Relaxed point defects in InAl3P4 (P-43m)

Each is one defect in a periodic cell, named by the atoms that it adds and removes. Nearby atoms may have rearranged, and its site needn't be the most stable one. Unless it was free, the lattice is the bulk crystal's, which may come from another functional.

Fe in place of one Al atom (Al17FeIn6P24, charge +2, atomic moments summing to 3.1 μB), relaxed in HSE06:
48
Lattice="-5.5803 -5.5803 5.5803 -5.5803 5.5803 5.5803 -5.5803 0 -11.1606" pbc="T T T"
P -7.064 -1.437 -9.667
P -7.117 1.549 -7.088
P -9.721 -1.452 -7.012
P -9.766 4.186 -6.969
Al -8.323 -2.732 -5.596
In -5.506 0.07 -5.633
In -11.156 -0.039 -5.529
Al -8.437 2.85 -5.543
P -6.992 -1.393 -4.176
P -9.731 1.455 -4.115
P -9.651 -4.027 -4.043
P -12.697 -1.517 -4.026
Fe -11.173 -2.787 -2.778
Al -8.325 0.039 -2.845
Al -2.797 0 -2.779
Al -11.171 2.808 -2.781
Al -14.01 0.039 -2.719
P -6.983 -4.119 -1.452
P -9.644 -1.517 -1.533
P -4.125 -1.46 -1.458
P -7.04 1.459 -1.46
P -9.695 4.14 -1.476
P -12.61 1.459 -1.443
Al -8.314 -2.828 0.013
In -11.182 -0.039 -0.034
In -5.6 -0.013 -0.013
Al -8.365 2.797 -0.004
In -0.09 0.068 0.064
P -9.693 1.422 1.417
P -9.696 -4.091 1.462
P -12.619 -1.449 1.454
P -7.044 -1.447 1.456
P -4.2 1.463 1.476
P -7.051 4.124 1.476
Al -11.161 -2.782 2.804
Al -5.597 -2.782 2.792
Al -13.898 0.009 2.836
Al -8.383 -0.018 2.798
Al -2.861 0.01 2.763
Al -11.136 2.797 2.757
Al -5.631 2.797 2.847
P -7.061 -4.086 4.14
P -9.714 -1.452 4.142
P -7.069 1.414 4.184
Al -8.446 -2.828 5.59
In -11.155 -0.012 5.609
Al -8.391 2.796 5.603
P -9.716 1.459 7.06

Fe in place of one Al atom (Al17FeIn6P24, charge +1, atomic moments summing to 3.7 μB), loosely relaxed in HSE06:
48
Lattice="-5.5803 -5.5803 5.5803 -5.5803 5.5803 5.5803 -5.5803 0 -11.1606" pbc="T T T"
P -7.036 -1.444 -9.702
P -7.102 1.51 -7.07
P -9.697 -1.461 -7.031
Al -8.338 -2.788 -5.604
In -5.527 0.041 -5.618
Al -8.411 2.829 -5.551
In -11.138 -0.051 -5.547
P -7.024 -1.421 -4.162
P -9.684 -4.097 -4.135
P -9.717 1.441 -4.115
Fe -11.129 -2.795 -2.784
Al -8.353 0.005 -2.797
Al -2.79 -0.006 -2.793
Al -11.165 2.798 -2.791
Al -5.585 2.786 -2.79
Al -13.982 0.005 -2.741
P -7.013 -4.114 -1.459
P -9.681 -1.474 -1.456
P -4.116 -1.461 -1.454
P -12.593 1.443 -1.457
P -7.037 1.456 -1.456
P -9.696 4.14 -1.48
Al -8.336 -2.791 0.009
In -11.148 -0.018 -0.008
In -5.594 -0.018 -0.018
Al -8.373 2.792 -0.004
P -9.7 1.447 1.447
P -4.167 1.448 1.446
P -9.695 -4.109 1.452
P -7.026 -1.452 1.463
P -12.61 -1.449 1.454
P -7.037 4.117 1.459
Al -2.826 0.001 2.747
Al -5.582 -2.794 2.787
Al -13.928 0.023 2.789
Al -8.377 -0.012 2.79
Al -11.143 2.802 2.773
Al -5.605 2.774 2.809
P -7.039 -4.123 4.122
P -9.712 -1.459 4.126
P -4.162 4.129 4.146
P -7.045 1.412 4.167
In -5.599 -5.553 5.595
Al -8.413 -2.83 5.559
In -11.16 -0.006 5.584
Al -8.375 2.787 5.595
P -9.703 1.443 7.045
P -7.099 -1.518 7.083

Fe in place of one Al atom (Al17FeIn6P24, atomic moments summing to 4.3 μB), relaxed in HSE06:
48
Lattice="-5.5803 -5.5803 5.5803 -5.5803 5.5803 5.5803 -5.5803 0 -11.1606" pbc="T T T"
P -9.71 -1.459 -7.027
P -7.053 1.466 -7.047
In -11.158 -5.57 -5.57
Al -8.364 -2.793 -5.584
In -11.168 -0.014 -5.567
In -5.582 0.008 -5.593
Al -8.381 2.788 -5.576
P -9.693 -4.112 -4.109
P -7.035 -1.454 -4.131
P -9.712 1.452 -4.122
Fe -11.163 -2.79 -2.788
Al -8.361 0.008 -2.796
Al -2.791 0 -2.791
Al -11.163 2.793 -2.791
P -7.034 -4.123 -1.458
P -9.685 -1.467 -1.473
P -4.123 -1.458 -1.456
P -12.611 1.452 -1.457
P -7.031 1.46 -1.458
P -9.704 4.128 -1.459
Al -8.363 -2.79 0.002
In -11.153 -0.015 -0.015
In -5.583 -0.004 -0.001
Al -8.372 2.789 -0.003
P -9.702 -4.127 1.45
P -12.614 -1.459 1.447
P -9.705 1.451 1.449
P -7.035 -1.457 1.463
P -1.458 -1.45 1.457
P -4.131 1.455 1.458
P -7.039 4.122 1.456
Al -11.159 -2.792 2.781
Al -5.585 -2.793 2.799
Al -13.943 -0.002 2.787
Al -8.372 0.001 2.79
Al -2.801 -0.003 2.792
Al -11.159 2.79 2.785
Al -5.585 2.788 2.796
P -7.042 -4.126 4.132
P -9.708 -1.457 4.119
P -7.04 1.45 4.132
P -4.129 4.126 4.129
Al -8.381 -2.79 5.581
In -11.161 -0.004 5.578
Al -8.372 2.789 5.585
P -9.714 1.458 7.037
P -7.057 -1.465 7.054
Al -8.382 0.008 8.376

Fe in place of one Al atom (Al17FeIn6P24, charge -1, atomic moments summing to 3.6 μB), relaxed in HSE06:
48
Lattice="-5.5803 -5.5803 5.5803 -5.5803 5.5803 5.5803 -5.5803 0 -11.1606" pbc="T T T"
P -7.041 -1.442 -9.698
Al -8.386 -0.003 -8.335
P -9.715 -1.472 -7.011
P -7.072 1.452 -7.038
In -11.135 -5.563 -5.557
Al -8.359 -2.823 -5.574
In -5.605 0.015 -5.606
Al -8.385 2.756 -5.586
P -9.672 -4.126 -4.12
P -7.033 -1.454 -4.127
P -9.719 1.444 -4.113
Fe -11.163 -2.792 -2.789
Al -5.587 -2.79 -2.794
Al -8.363 0.002 -2.773
Al -2.792 0.003 -2.79
Al -11.163 2.79 -2.791
P -7.037 -4.128 -1.457
P -9.663 -1.458 -1.464
P -4.126 -1.457 -1.454
P -12.605 1.444 -1.467
P -7.019 1.474 -1.46
P -9.702 4.136 -1.465
Al -8.364 -2.766 -0.005
In -11.132 -0.027 -0.031
In -5.585 0.001 0.004
Al -8.376 2.795 -0.008
P -9.695 -4.131 1.439
P -12.609 -1.471 1.429
P -7.03 -1.455 1.474
P -9.707 1.459 1.452
P -4.127 1.451 1.457
P -7.038 4.123 1.455
Al -11.154 -2.79 2.763
Al -5.591 -2.791 2.817
Al -13.937 -0.004 2.754
Al -8.372 0.01 2.79
Al -5.578 2.789 2.794
P -7.05 -4.131 4.143
P -9.713 -1.455 4.107
P -7.038 1.46 4.13
P -4.131 4.125 4.126
Al -8.38 -2.765 5.588
In -11.16 0 5.575
In -5.608 -0.026 5.609
Al -8.368 2.796 5.591
P -7.078 -1.455 7.043
P -9.726 1.472 7.039
Al -8.38 0.002 8.352

Fe in place of one Al atom (Al17FeIn6P24, charge -2, atomic moments summing to 2.7 μB), relaxed in HSE06:
48
Lattice="-5.5803 -5.5803 5.5803 -5.5803 5.5803 5.5803 -5.5803 0 -11.1606" pbc="T T T"
P -7.031 -1.444 -9.701
Al -8.365 0.004 -8.316
P -7.048 1.468 -7.059
P -9.713 -1.471 -7.012
Al -8.379 -2.843 -5.553
In -5.64 0.018 -5.616
Al -8.364 2.74 -5.606
In -11.199 -0.039 -5.537
P -9.697 -4.114 -4.101
P -7.036 -1.46 -4.115
P -9.713 1.448 -4.121
Fe -11.163 -2.792 -2.791
Al -5.594 -2.789 -2.788
Al -8.39 -0.017 -2.755
Al -2.793 0.016 -2.788
Al -11.162 2.778 -2.79
P -7.044 -4.13 -1.455
P -9.69 -1.479 -1.475
P -4.132 -1.448 -1.452
P -12.61 1.447 -1.461
P -7.022 1.468 -1.46
P -9.71 4.134 -1.459
Al -8.389 -2.753 -0.016
In -16.683 0.017 0.031
In -11.122 -0.039 -0.046
In -5.585 0.01 0.012
Al -8.377 2.801 -0.011
P -9.71 -4.136 1.439
P -12.608 -1.469 1.432
P -9.718 1.468 1.45
P -7.035 -1.452 1.472
P -4.12 1.452 1.459
P -7.035 4.135 1.453
Al -13.959 0.004 2.736
Al -11.156 -2.784 2.766
Al -5.586 -2.785 2.816
Al -8.371 0.025 2.788
Al -5.576 2.789 2.787
P -7.035 -4.134 4.143
P -9.706 -1.45 4.107
P -7.03 1.466 4.133
P -4.129 4.115 4.113
Al -8.356 -2.752 5.598
In -11.158 0.009 5.568
Al -8.367 2.803 5.593
P -9.72 1.467 7.04
P -7.053 -1.477 7.054
Al -8.354 -0.019 8.336

Fe in place of one Al atom (Al17FeIn6P24, charge +3, atomic moments summing to 2.5 μB), relaxed in HSE06:
48
Lattice="-5.5803 -5.5803 5.5803 -5.5803 5.5803 5.5803 -5.5803 0 -11.1606" pbc="T T T"
P -7.121 1.544 -7.113
P -9.72 -1.473 -7.011
P -9.76 4.176 -6.976
Al -8.31 -2.747 -5.607
In -5.498 0.059 -5.643
Al -8.434 2.836 -5.554
In -11.144 -0.052 -5.538
P -6.987 -1.403 -4.187
P -9.728 1.447 -4.115
P -9.631 -4.027 -4.034
P -12.698 -1.537 -4.027
Al -8.312 0.025 -2.853
Fe -11.166 -2.789 -2.785
Al -2.791 -0.011 -2.795
Al -11.165 2.806 -2.792
P -9.628 -1.54 -1.554
P -6.99 -4.11 -1.469
P -4.109 -1.466 -1.463
P -12.597 1.447 -1.463
P -7.031 1.467 -1.468
P -9.687 4.128 -1.477
Al -8.305 -2.829 0.023
In -11.18 -0.052 -0.04
In -5.598 -0.034 -0.036
Al -8.358 2.787 -0.003
In -0.082 0.06 0.054
P -9.69 -4.103 1.449
P -12.608 -1.471 1.436
P -9.683 1.408 1.407
P -7.025 -1.45 1.458
P -1.477 -1.445 1.471
P -4.168 1.469 1.471
P -7.041 4.119 1.467
Al -11.128 2.787 2.738
Al -11.151 -2.792 2.785
Al -5.591 -2.796 2.795
Al -13.887 -0.026 2.826
Al -8.372 -0.028 2.79
Al -2.855 -0.03 2.758
Al -5.623 2.784 2.843
P -7.058 -4.105 4.13
P -9.715 -1.452 4.121
P -7.06 1.402 4.176
Al -8.435 -2.825 5.555
In -11.146 -0.028 5.603
Al -8.383 2.774 5.59
P -9.716 1.459 7.051
Al -8.429 0.022 8.431
